Relaxed crystal structures

V2Ru3In (P4/mmm), relaxed in PBEsol:
{"group": "P4/mmm", "cell": {"a": 2.987, "c": 9.55}, "sites": [["V", "2g", 0, 0, 0.1571], ["Ru", "1c", 0.5, 0.5, 0], ["Ru", "2h", 0.5, 0.5, 0.2996], ["In", "1b", 0, 0, 0.5]]}

V8Co (R-3), relaxed in r2SCAN:
{"group": "R-3", "cell": {"a": 7.225, "c": 7.643}, "sites": [["Co", "3a", 0, 0, 0], ["V", "6c", 0, 0, 0.3315], ["V", "18f", 0.3321, -0.001, 0.1111]]}

V8Ga (R-3), relaxed in r2SCAN:
{"group": "R-3", "cell": {"a": 7.322, "c": 7.885}, "sites": [["Ga", "3a", 0, 0, 0], ["V", "6c", 0, 0, 0.3375], ["V", "18f", 0.3436, 0.0015, 0.1183]]}

TiV5 (P-1), relaxed in r2SCAN:
{"group": "P-1", "cell": {"a": 4.079, "b": 4.774, "c": 5.087, "alpha": 67.21, "beta": 69.14, "gamma": 72.86}, "sites": [["Ti", "1a", 0, 0, 0], ["V", "1g", 0, 0.5, 0.5], ["V", "2i", 0.3393, 0.3549, 0.9998], ["V", "2i", 0.3391, 0.8348, 0.4917]]}

TiV5 (C2/m), relaxed in r2SCAN:
{"group": "C2/m", "cell": {"a": 9.353, "b": 4.263, "c": 5.334, "beta": 125.56}, "sites": [["Ti", "2a", 0, 0, 0], ["V", "2c", 0, 0, 0.5], ["V", "4i", 0.3332, 0, 0.16], ["V", "4i", 0.3332, 0, 0.6575]]}

TiV5 (P-1), relaxed in PBEsol:
{"group": "P-1", "cell": {"a": 4.046, "b": 4.734, "c": 5.015, "alpha": 67.01, "beta": 68.73, "gamma": 72.22}, "sites": [["Ti", "1a", 0, 0, 0], ["V", "1g", 0, 0.5, 0.5], ["V", "2i", 0.3375, 0.353, 0.9997], ["V", "2i", 0.3395, 0.8332, 0.4908]]}

TiV5 (C2/m), relaxed in PBEsol:
{"group": "C2/m", "cell": {"a": 9.08, "b": 4.16, "c": 5.283, "beta": 125.77}, "sites": [["Ti", "2a", 0, 0, 0], ["V", "2c", 0, 0, 0.5], ["V", "4i", 0.3405, 0, 0.1674], ["V", "4i", 0.3227, 0, 0.6437]]}
